Relaxed structures: I4/mmm Sr3Ti2O7(001) on P63/mmc MoS2(0001)

5 cells of Sr3Ti2O7(001) on 9 of MoS2(0001), with [1-10] along [1-100]; the film is strained by +3.7% and −0.2% in the plane and −0.9% along its normal. The learned potential PET-MAD placed the film on the substrate, for up to three pairs of terminations. DFT then relaxed up to 6 Å on each side of the interface, with the rest of the substrate held and the rest of the film rigid, and the same atoms of each slab alone.

The interface (36 Mo, 70 O, 72 S, 30 Sr and 20 Ti atoms), relaxed in r2SCAN+rVV10:
228
Lattice="0 5.4989 0 -14.2865 -2.7494 0 0 0 56" pbc="T T F"
S -12.7 -1.832 6.871
S -9.526 -1.832 6.871
S -11.113 0.918 6.871
S -7.938 0.918 6.871
S -4.763 0.918 6.871
S -1.589 0.918 6.871
S -6.351 3.667 6.871
S -3.176 3.667 6.871
S -0.001 3.667 6.871
Mo -11.114 -0.916 8.427
Mo -7.939 -0.916 8.427
Mo -4.764 -0.916 8.427
Mo -12.701 1.833 8.427
Mo -9.527 1.833 8.427
Mo -6.352 1.833 8.427
Mo -3.177 1.833 8.427
Mo -0.002 1.833 8.427
Mo -1.59 4.583 8.427
S -12.701 -1.831 9.982
S -9.526 -1.831 9.982
S -11.114 0.918 9.982
S -7.939 0.918 9.982
S -4.764 0.918 9.982
S -1.589 0.918 9.982
S -6.352 3.668 9.982
S -3.177 3.668 9.982
S -0.002 3.668 9.982
S -11.112 -0.916 13.032
S -7.937 -0.916 13.032
S -4.762 -0.916 13.032
S -12.699 1.833 13.032
S -9.524 1.833 13.032
S -6.349 1.833 13.032
S -3.175 1.833 13.032
S 0 1.833 13.032
S -1.587 4.582 13.032
Mo -12.699 -1.833 14.588
Mo -9.524 -1.833 14.588
Mo -11.112 0.916 14.588
Mo -7.937 0.916 14.588
Mo -4.762 0.916 14.588
Mo -1.587 0.916 14.588
Mo -6.349 3.666 14.588
Mo -3.175 3.666 14.588
Mo 0 3.666 14.588
S -11.112 -0.916 16.143
S -7.937 -0.916 16.143
S -4.762 -0.916 16.143
S -12.699 1.833 16.143
S -9.524 1.833 16.143
S -6.349 1.833 16.143
S -3.175 1.833 16.143
S 0 1.833 16.143
S -1.587 4.582 16.143
S -12.699 -1.833 19.233
S -9.524 -1.833 19.233
S -11.112 0.916 19.233
S -7.937 0.916 19.233
S -4.762 0.916 19.233
S -1.587 0.916 19.233
S -6.349 3.666 19.233
S -3.175 3.666 19.233
S 0 3.666 19.233
Mo -11.112 -0.916 20.789
Mo -7.937 -0.916 20.789
Mo -4.762 -0.916 20.789
Mo -12.699 1.833 20.789
Mo -9.524 1.833 20.789
Mo -6.349 1.833 20.789
Mo -3.175 1.833 20.789
Mo 0 1.833 20.789
Mo -1.587 4.582 20.789
S -12.699 -1.833 22.345
S -9.524 -1.833 22.345
S -11.112 0.916 22.345
S -7.937 0.916 22.345
S -4.762 0.916 22.345
S -1.587 0.916 22.345
S -6.349 3.666 22.345
S -3.175 3.666 22.345
S 0 3.666 22.345
S -14.284 -0.916 25.41
S -11.108 -0.913 25.411
S -7.933 -0.918 25.411
S -4.758 -0.912 25.413
S -12.695 1.836 25.412
S -9.519 1.832 25.411
S -6.345 1.835 25.412
S -3.171 1.835 25.412
S -1.583 4.581 25.411
Mo -12.696 -1.828 26.964
Mo -14.281 0.915 26.967
Mo -11.107 0.92 26.965
Mo -7.932 0.915 26.967
Mo -4.758 0.923 26.967
Mo -1.584 0.915 26.967
Mo -9.522 3.664 26.967
Mo -6.346 3.667 26.967
Mo -3.171 3.666 26.967
S -11.107 -0.916 28.522
S -7.939 -0.916 28.523
S -4.758 -0.915 28.521
S -12.696 1.836 28.522
S -9.512 1.832 28.526
S -6.351 1.835 28.528
S -3.164 1.833 28.529
S -0.004 1.834 28.526
S -1.58 4.583 28.523
O -13.2 0.415 31.325
O -7.485 0.462 31.327
O -1.777 0.477 31.327
O -10.356 3.189 31.325
O -4.639 3.152 31.322
Sr -13.347 -2.293 31.529
Sr -10.496 0.445 31.528
Sr -4.779 0.463 31.527
Sr -7.632 3.181 31.53
Sr -1.922 3.175 31.53
O -8.962 -0.93 33.248
O -6.105 -0.938 33.244
Ti -13.341 0.444 33.218
Ti -7.627 0.442 33.217
Ti -1.912 0.442 33.216
Ti -10.484 3.193 33.217
Ti -4.77 3.195 33.218
O -3.252 4.572 33.238
O -0.396 4.557 33.24
O -11.818 -0.936 33.263
O -11.828 1.827 33.252
O -8.969 1.806 33.256
O -6.111 1.827 33.269
O -3.25 1.81 33.269
O -0.391 1.823 33.267
Sr -13.302 -2.307 35.21
O -13.236 0.446 35.194
Sr -10.444 0.443 35.21
O -7.522 0.436 35.194
Sr -4.73 0.443 35.209
O -1.806 0.432 35.194
O -10.376 3.189 35.195
Sr -7.588 3.191 35.21
O -4.662 3.198 35.194
Sr -1.872 3.191 35.21
O -11.83 -0.935 37.118
O -8.971 -0.935 37.119
O -6.116 -0.935 37.118
O -11.829 1.815 37.119
O -8.973 1.815 37.118
O -6.114 1.815 37.119
O -3.258 1.815 37.118
O -0.4 1.815 37.119
O -3.257 4.564 37.119
O -0.401 4.564 37.118
Ti -13.257 0.442 37.151
Ti -7.542 0.442 37.151
Ti -1.828 0.442 37.151
Ti -10.4 3.191 37.151
Ti -4.685 3.191 37.151
Sr -13.257 -2.307 38.883
Sr -10.399 0.442 38.883
Sr -4.685 0.442 38.883
Sr -7.542 3.192 38.883
Sr -1.827 3.192 38.883
O -13.258 0.441 39.087
O -7.544 0.441 39.087
O -1.829 0.441 39.087
O -10.401 3.19 39.087
O -4.686 3.19 39.087
O -13.257 -2.311 41.352
O -10.4 0.438 41.352
O -4.686 0.438 41.352
O -7.543 3.188 41.352
O -1.828 3.188 41.352
Sr -13.257 0.443 41.556
Sr -7.543 0.443 41.556
Sr -1.828 0.443 41.556
Sr -10.4 3.192 41.556
Sr -4.686 3.192 41.556
Ti -13.257 -2.308 43.289
O -11.829 -0.935 43.322
O -8.973 -0.936 43.32
O -6.114 -0.935 43.322
Ti -10.4 0.441 43.289
Ti -4.685 0.441 43.289
O -11.831 1.814 43.32
O -8.971 1.814 43.322
O -6.116 1.814 43.32
O -3.257 1.814 43.322
O -0.401 1.814 43.32
Ti -7.543 3.19 43.289
Ti -1.828 3.191 43.289
O -3.259 4.563 43.32
O -0.4 4.563 43.322
O -13.262 -2.31 45.242
Sr -13.247 0.444 45.227
O -10.405 0.439 45.242
Sr -7.532 0.444 45.227
O -4.69 0.439 45.242
Sr -1.817 0.444 45.227
Sr -10.389 3.193 45.227
O -7.548 3.188 45.242
Sr -4.675 3.193 45.227
O -1.833 3.188 45.242
Ti -13.23 -2.302 47.234
O -11.829 -0.938 47.191
O -8.969 -0.932 47.192
O -6.114 -0.938 47.191
Ti -10.373 0.447 47.234
Ti -4.658 0.447 47.234
O -11.826 1.817 47.192
O -8.972 1.812 47.191
O -6.111 1.817 47.192
O -3.257 1.812 47.191
O -0.397 1.817 47.192
Ti -7.516 3.197 47.234
Ti -1.801 3.197 47.234
O -3.254 4.567 47.192
O -0.4 4.561 47.191
Sr -13.233 0.446 48.891
Sr -7.519 0.445 48.891
Sr -1.804 0.445 48.891
Sr -10.376 3.195 48.891
Sr -4.662 3.195 48.891
O -13.267 -2.314 49.118
O -10.41 0.436 49.118
O -4.696 0.436 49.118
O -7.553 3.185 49.118
O -1.838 3.185 49.118

The strained slab of I4/mmm Sr3Ti2O7(001) alone (70 O, 30 Sr and 20 Ti atoms), relaxed in r2SCAN+rVV10:
120
Lattice="0 5.4989 0 -14.2865 -2.7494 0 0 0 32" pbc="T T F"
O -13.196 0.438 7.101
O -7.485 0.439 7.101
O -1.772 0.44 7.101
O -10.341 3.189 7.101
O -4.624 3.19 7.101
Sr -13.337 -2.309 7.323
Sr -10.481 0.44 7.323
Sr -4.765 0.44 7.323
Sr -7.624 3.189 7.324
Sr -1.909 3.19 7.322
O -11.816 -0.943 9.034
O -8.958 -0.928 9.033
O -6.1 -0.942 9.033
Ti -13.324 0.44 8.991
Ti -7.609 0.44 8.99
Ti -1.895 0.44 8.99
O -11.816 1.821 9.033
O -8.958 1.807 9.033
O -6.101 1.822 9.031
O -3.244 1.807 9.033
O -0.387 1.822 9.032
Ti -10.467 3.19 8.991
Ti -4.752 3.189 8.991
O -3.243 4.571 9.033
O -0.386 4.557 9.031
Sr -13.288 -2.31 10.994
O -13.228 0.44 10.974
Sr -10.43 0.439 10.993
O -7.511 0.44 10.974
Sr -4.716 0.439 10.993
O -1.797 0.44 10.974
O -10.369 3.189 10.974
Sr -7.573 3.189 10.994
O -4.655 3.19 10.974
Sr -1.859 3.189 10.993
O -11.819 -0.936 12.898
O -8.96 -0.936 12.898
O -6.104 -0.936 12.898
Ti -13.245 0.44 12.93
Ti -7.531 0.44 12.93
Ti -1.816 0.441 12.93
O -11.817 1.813 12.898
O -8.961 1.813 12.898
O -6.103 1.813 12.898
O -3.247 1.813 12.898
O -0.388 1.813 12.898
Ti -10.388 3.19 12.93
Ti -4.674 3.19 12.93
O -3.245 4.562 12.898
O -0.39 4.563 12.898
Sr -13.245 -2.309 14.663
Sr -10.388 0.441 14.663
Sr -4.673 0.441 14.663
Sr -7.53 3.19 14.663
Sr -1.816 3.19 14.663
O -13.247 0.439 14.867
O -7.532 0.439 14.867
O -1.817 0.439 14.867
O -10.389 3.189 14.867
O -4.675 3.189 14.867
O -13.246 -2.313 17.132
O -10.389 0.437 17.132
O -4.674 0.437 17.132
O -7.531 3.186 17.132
O -1.817 3.186 17.132
Sr -13.246 0.441 17.336
Sr -7.531 0.441 17.336
Sr -1.817 0.441 17.336
Sr -10.389 3.19 17.336
Sr -4.674 3.19 17.336
Ti -13.246 -2.31 19.069
O -11.817 -0.937 19.101
O -8.962 -0.937 19.1
O -6.103 -0.937 19.101
Ti -10.388 0.44 19.069
Ti -4.674 0.44 19.069
O -11.819 1.812 19.1
O -8.96 1.812 19.101
O -6.104 1.812 19.1
O -3.245 1.812 19.101
O -0.39 1.812 19.1
Ti -7.531 3.189 19.069
Ti -1.817 3.189 19.069
O -3.247 4.561 19.1
O -0.388 4.562 19.101
O -13.251 -2.312 21.021
Sr -13.235 0.443 21.006
O -10.393 0.438 21.021
Sr -7.52 0.443 21.006
O -4.679 0.438 21.021
Sr -1.806 0.443 21.006
Sr -10.378 3.192 21.006
O -7.536 3.187 21.021
Sr -4.663 3.192 21.006
O -1.821 3.187 21.021
Ti -13.219 -2.304 23.013
O -11.817 -0.939 22.971
O -8.957 -0.934 22.971
O -6.103 -0.939 22.971
Ti -10.361 0.446 23.013
Ti -4.647 0.446 23.013
O -11.814 1.816 22.971
O -8.96 1.81 22.971
O -6.1 1.816 22.971
O -3.245 1.81 22.971
O -0.385 1.816 22.971
Ti -7.504 3.195 23.013
Ti -1.79 3.195 23.013
O -3.243 4.565 22.971
O -0.388 4.56 22.971
Sr -13.222 0.444 24.671
Sr -7.507 0.444 24.671
Sr -1.793 0.444 24.671
Sr -10.365 3.193 24.671
Sr -4.65 3.193 24.671
O -13.256 -2.315 24.898
O -10.399 0.434 24.898
O -4.684 0.434 24.898
O -7.541 3.184 24.898
O -1.827 3.184 24.898
